Relaxed crystal structures

Ag2PbO2 (C2/c), relaxed in r2SCAN+rVV10:
{"group": "I2/c", "cell": {"a": 6.007, "b": 8.684, "c": 6.555, "beta": 86.36}, "sites": [["Pb", "4e", 0, 0.1248, 0.25], ["Ag", "4b", 0, 0.5, 0], ["Ag", "4d", 0.25, 0.25, 0.75], ["O", "8f", 0.3157, 0.1975, 0.4404]]}

Tl2HgO2 (C2221), relaxed in r2SCAN+rVV10:
{"group": "C222_1", "cell": {"a": 6.187, "b": 11.686, "c": 11.871}, "sites": [["Tl", "8c", 0.1944, 0.2355, 0.3758], ["Tl", "8c", 0.2118, 0.0804, 0.6329], ["Hg", "8c", 0.2009, 0.4203, 0.615], ["O", "8c", 0.0754, 0.2707, 0.5702], ["O", "8c", 0.1735, 0.0719, 0.845]]}

Tl2PbO2 (P-3m1), relaxed in PBEsol:
{"group": "P-3m1", "cell": {"a": 3.584, "c": 9.188}, "sites": [["Pb", "1a", 0, 0, 0], ["O", "2d", "1/3", "2/3", 0.1652], ["Tl", "2d", "2/3", "1/3", 0.3272]]}

Tl2PbO2 (Pna21), relaxed in r2SCAN+rVV10:
{"group": "Pna2_1", "cell": {"a": 5.7, "b": 14.188, "c": 5.566}, "sites": [["Tl", "4a", 0.2092, 0.0003, 0.0047], ["Tl", "4a", 0.2275, 0.666, 0], ["Pb", "4a", 0.1868, 0.3305, 0.0013], ["O", "4a", 0.0129, 0.4308, 0.2479], ["O", "4a", 0.0111, 0.7784, 0.7116]]}

Tl2HgO2 (P21/c), relaxed in r2SCAN+rVV10:
{"group": "P2_1/c", "cell": {"a": 6.497, "b": 6.082, "c": 6.016, "beta": 119.04}, "sites": [["Hg", "2b", 0.5, 0, 0], ["Tl", "4e", 0.1876, 0.9863, 0.3546], ["O", "4e", 0.2068, 0.1189, -0.0134]]}

Tl2HgO2 (C2/m), relaxed in r2SCAN+rVV10:
{"group": "C2/m", "cell": {"a": 6.1, "b": 3.666, "c": 9.622, "beta": 103.13}, "sites": [["Hg", "2a", 0, 0, 0], ["O", "4i", 0.8928, 0, 0.1816], ["Tl", "4i", 0.599, 0, 0.3278]]}
